Relaxed structures: R-3m PtCoO2(11-20) on Fm-3m TiN(100)

3 cells of PtCoO2(11-20) on 10 of TiN(100), with [2-201] along [01-3]; the film is strained by +4.5% and −1.3% in the plane and −1.1% along its normal. The learned potential PET-MAD placed the film on the substrate, for up to three pairs of terminations. DFT then relaxed up to 6 Å on each side of the interface, with the rest of the substrate held and the rest of the film rigid, and the same atoms of each slab alone.

The interface (27 Co, 60 N, 54 O, 27 Pt and 60 Ti atoms), relaxed in r2SCAN+rVV10:
228
Lattice="2.9929 5.9858 0 -11.9716 5.9858 0 0 0 38.4" pbc="T T F"
N -5.984 2.993 7.369
N -2.991 2.993 7.369
N 0.001 2.992 7.369
N -11.97 5.985 7.369
N -8.977 5.985 7.369
N -5.984 5.985 7.369
N -2.991 5.985 7.369
N 0.001 5.985 7.369
N -8.977 8.978 7.369
N -5.984 8.978 7.369
Ti -1.496 1.494 7.551
Ti -7.482 4.487 7.551
Ti -4.489 4.487 7.551
Ti -1.496 4.487 7.551
Ti 1.497 4.487 7.551
Ti -10.475 7.48 7.551
Ti -7.482 7.48 7.551
Ti -4.489 7.48 7.551
Ti -1.496 7.48 7.551
Ti -7.482 10.473 7.551
N -1.497 1.495 9.532
N -7.482 4.488 9.532
N -4.49 4.488 9.532
N -1.497 4.488 9.532
N 1.496 4.488 9.532
N -10.475 7.48 9.532
N -7.482 7.48 9.532
N -4.49 7.48 9.532
N -1.497 7.48 9.532
N -7.482 10.473 9.532
Ti -2.995 2.991 9.552
Ti -0.002 2.991 9.552
Ti -8.981 5.984 9.552
Ti -5.988 5.984 9.552
Ti -2.995 5.984 9.552
Ti -0.002 5.984 9.552
Ti 2.991 5.984 9.552
Ti -8.981 8.977 9.552
Ti -5.988 8.977 9.552
Ti -2.995 8.977 9.552
Ti -1.499 1.496 11.632
Ti -7.485 4.489 11.632
Ti -4.492 4.489 11.632
Ti -1.499 4.489 11.632
Ti 1.494 4.489 11.632
Ti -10.478 7.482 11.632
Ti -7.485 7.482 11.632
Ti -4.492 7.482 11.632
Ti -1.499 7.482 11.632
Ti -7.485 10.475 11.632
N -2.993 2.992 11.662
N 0 2.992 11.662
N -8.979 5.984 11.662
N -5.986 5.984 11.662
N -2.993 5.984 11.662
N 0 5.984 11.662
N 2.992 5.984 11.662
N -8.979 8.977 11.662
N -5.986 8.977 11.662
N -2.993 8.977 11.662
Ti -5.987 2.994 13.748
N -7.487 4.492 13.724
N -4.488 4.485 13.724
Ti -5.988 5.983 13.748
N -7.487 7.487 13.718
N -4.491 7.481 13.748
N -1.494 7.477 13.718
Ti -0.004 0.002 13.802
N -1.492 1.493 13.783
Ti -2.983 2.983 13.773
Ti 0.001 2.99 13.801
N -1.492 4.486 13.75
N 1.495 4.489 13.763
Ti -8.992 5.994 13.773
Ti -2.987 5.976 13.769
Ti 0.006 5.979 13.765
N -10.482 7.484 13.782
Ti -8.988 8.984 13.765
Ti -5.995 8.987 13.769
N -7.489 10.477 13.75
Ti -7.452 4.487 15.81
Ti -4.522 4.49 15.81
Ti -7.477 7.463 15.816
Ti -1.504 7.5 15.816
Ti -1.505 1.449 15.922
N -2.986 2.983 15.879
Ti -1.458 4.467 15.854
Ti 1.495 4.488 15.898
N -8.988 5.994 15.879
N -5.981 5.985 15.886
N -3.001 5.979 15.872
N -0.012 5.981 15.939
Ti -10.469 7.528 15.922
Ti -4.491 7.482 15.864
N -8.969 8.981 15.939
N -5.98 8.984 15.872
N -3 8.978 15.886
Ti -7.523 10.496 15.854
N -0.002 0.007 15.999
N -0.001 2.984 15.999
N -7.426 7.448 17.797
N -1.554 7.514 17.797
Ti -3.037 3.022 17.92
N -7.514 4.492 17.898
N -4.46 4.484 17.897
Ti -8.936 5.955 17.919
Ti -3.037 5.967 17.877
Ti -5.944 8.996 17.875
N -1.573 1.42 18.047
N -1.575 4.49 17.965
N 1.496 4.488 17.976
N -4.491 7.482 17.958
N -10.4 7.557 18.047
N -7.406 10.473 17.965
Ti -5.942 3.011 18.084
Ti 0.066 3.05 18.148
Ti 2.925 5.927 18.149
Ti -6.031 5.965 18.084
Ti -0.141 6.04 18.147
Ti -8.84 8.922 18.147
Co -2.317 1.636 19.868
Co -9.652 7.338 19.868
Co -4.486 7.477 19.868
O -6.101 6.471 20.011
O -0.892 6.514 19.995
O -8.084 8.447 19.994
O -2.874 8.487 20.011
O -0.708 2.565 20.072
O -11.262 6.41 20.072
Pt -0.825 4.529 20.225
Pt -8.151 10.432 20.225
Pt -5.985 4.487 20.258
Co -7.04 7.472 21.339
Co -1.935 7.489 21.339
Co 0.002 1.494 21.446
O -3.284 2.489 21.373
Pt -8.517 4.473 21.434
Pt -3.452 4.502 21.433
O -8.684 6.486 21.372
O -3.593 6.508 21.377
O -5.383 8.453 21.376
O 1.401 6.494 21.472
O -10.377 8.467 21.472
Pt 1.498 4.487 21.564
Co -2.475 1.505 22.797
O -0.848 2.488 22.841
O -11.119 6.488 22.841
O -6.138 6.511 22.782
O -1.117 6.526 22.79
Co -9.493 7.47 22.797
Co -4.488 7.48 22.762
O -7.857 8.435 22.789
O -2.837 8.449 22.781
Pt -5.984 4.487 22.874
Pt -0.984 4.508 22.862
Pt -7.991 10.453 22.862
Co 0.002 1.495 24.213
O -3.352 2.481 24.198
Pt -8.486 4.48 24.207
Pt -3.483 4.495 24.207
O -8.616 6.494 24.198
O -3.625 6.51 24.184
O 1.361 6.504 24.216
Co -6.984 7.476 24.182
Co -1.991 7.485 24.182
O -10.337 8.457 24.216
O -5.35 8.451 24.184
Pt 1.498 4.487 24.251
Co -2.492 1.495 25.59
O -0.859 2.475 25.59
Pt -5.986 4.488 25.591
Pt -0.998 4.488 25.591
O -11.11 6.501 25.59
O -6.122 6.501 25.59
O -1.134 6.501 25.59
Co -9.476 7.48 25.59
Co -4.487 7.48 25.59
O -7.842 8.461 25.59
O -2.854 8.461 25.59
Pt -7.981 10.474 25.591
Co 0.002 1.495 26.975
O -3.353 2.467 26.97
Pt -8.481 4.488 26.953
Pt -3.493 4.488 26.953
Pt 1.495 4.489 26.953
O -8.615 6.512 26.973
O -3.627 6.512 26.973
O 1.361 6.512 26.973
Co -6.982 7.481 26.975
Co -1.993 7.481 26.975
O -10.336 8.453 26.97
O -5.348 8.453 26.97
O -0.859 2.469 28.349
Pt -5.988 4.489 28.289
Pt -1 4.489 28.289
O -7.842 8.455 28.349
O -2.854 8.455 28.349
Pt -7.983 10.475 28.289
Co -2.493 1.497 28.354
O -11.11 6.51 28.35
O -6.122 6.51 28.35
O -1.134 6.51 28.35
Co -9.476 7.482 28.354
Co -4.488 7.482 28.354
Co 0.003 1.497 29.807
O -3.384 2.49 29.753
Pt -8.478 4.491 29.773
Pt -3.49 4.491 29.773
Pt 1.498 4.491 29.773
O -8.58 6.492 29.755
O -3.592 6.492 29.755
O 1.396 6.492 29.755
Co -6.98 7.483 29.807
Co -1.992 7.483 29.807
O -10.367 8.476 29.753
O -5.379 8.476 29.753
Pt -5.978 4.491 30.911
Pt -0.99 4.491 30.911
Pt -7.973 10.476 30.911
Co -2.49 1.501 31.03
Co -9.474 7.486 31.03
Co -4.486 7.486 31.03
O -0.948 2.523 31.08
O -11.015 6.458 31.081
O -6.027 6.458 31.081
O -1.039 6.458 31.081
O -7.931 8.508 31.08
O -2.943 8.508 31.08

The strained slab of R-3m PtCoO2(11-20) alone (27 Co, 54 O and 27 Pt atoms), relaxed in r2SCAN+rVV10:
108
Lattice="2.9929 5.9858 0 -11.9716 5.9858 0 0 0 24" pbc="T T F"
Co -2.49 1.494 6.531
O -0.933 2.504 6.473
O -11.03 6.469 6.473
O -6.041 6.469 6.473
O -1.053 6.469 6.473
Co -9.473 7.48 6.53
Co -4.485 7.48 6.531
O -7.917 8.49 6.473
O -2.929 8.49 6.473
Pt -5.981 4.487 6.654
Pt -0.993 4.487 6.654
Pt -7.976 10.473 6.654
Co 0.005 1.494 7.768
O -3.372 2.481 7.826
Pt -8.475 4.487 7.802
Pt -3.487 4.487 7.802
Pt 1.502 4.487 7.802
O -8.591 6.493 7.825
O -3.603 6.493 7.825
O 1.386 6.493 7.825
Co -6.979 7.48 7.768
Co -1.991 7.48 7.768
O -10.355 8.467 7.826
O -5.367 8.466 7.826
Co -2.49 1.493 9.225
O -0.86 2.471 9.233
O -11.103 6.502 9.233
O -6.115 6.502 9.233
O -1.126 6.502 9.233
Co -9.473 7.479 9.225
Co -4.485 7.479 9.225
O -7.843 8.457 9.233
O -2.855 8.457 9.233
Pt -5.981 4.487 9.296
Pt -0.992 4.486 9.296
Pt -7.976 10.472 9.296
Co 0.005 1.494 10.606
O -3.352 2.472 10.612
Pt -8.475 4.487 10.612
Pt -3.487 4.487 10.612
Pt 1.501 4.487 10.612
O -8.611 6.5 10.612
O -3.623 6.5 10.612
O 1.365 6.5 10.612
Co -6.979 7.48 10.606
Co -1.991 7.48 10.606
O -10.335 8.458 10.612
O -5.347 8.458 10.612
Co -2.49 1.493 12.003
O -0.856 2.474 12.003
Pt -5.984 4.487 12.005
Pt -0.995 4.487 12.005
O -11.108 6.5 12.004
O -6.12 6.5 12.004
O -1.131 6.5 12.004
Co -9.473 7.479 12.003
Co -4.485 7.479 12.003
O -7.839 8.46 12.003
O -2.851 8.46 12.003
Pt -7.979 10.473 12.005
Co 0.004 1.494 13.389
O -3.35 2.466 13.383
Pt -8.479 4.487 13.366
Pt -3.491 4.487 13.366
Pt 1.498 4.487 13.366
O -8.613 6.511 13.386
O -3.625 6.51 13.386
O 1.364 6.51 13.386
Co -6.979 7.48 13.389
Co -1.991 7.48 13.389
O -10.333 8.452 13.383
O -5.345 8.452 13.383
Pt -5.985 4.488 14.702
Pt -0.997 4.488 14.702
Pt -7.98 10.474 14.702
Co -2.49 1.495 14.767
O -0.856 2.468 14.763
O -11.107 6.509 14.764
O -6.119 6.509 14.764
O -1.131 6.509 14.764
Co -9.474 7.481 14.767
Co -4.486 7.481 14.767
O -7.839 8.454 14.763
O -2.851 8.454 14.763
Co 0.006 1.496 16.221
O -3.381 2.489 16.166
Pt -8.475 4.489 16.187
Pt -3.487 4.489 16.187
Pt 1.501 4.489 16.187
O -8.578 6.491 16.168
O -3.59 6.491 16.168
O 1.398 6.491 16.168
Co -6.978 7.482 16.221
Co -1.99 7.482 16.221
O -10.365 8.475 16.166
O -5.377 8.475 16.166
Pt -5.975 4.489 17.325
Pt -0.987 4.489 17.325
Pt -7.971 10.475 17.325
Co -2.488 1.499 17.444
Co -9.471 7.485 17.444
Co -4.483 7.485 17.444
O -0.945 2.522 17.494
O -11.012 6.457 17.495
O -6.024 6.457 17.495
O -1.036 6.457 17.495
O -7.928 8.507 17.494
O -2.94 8.507 17.494
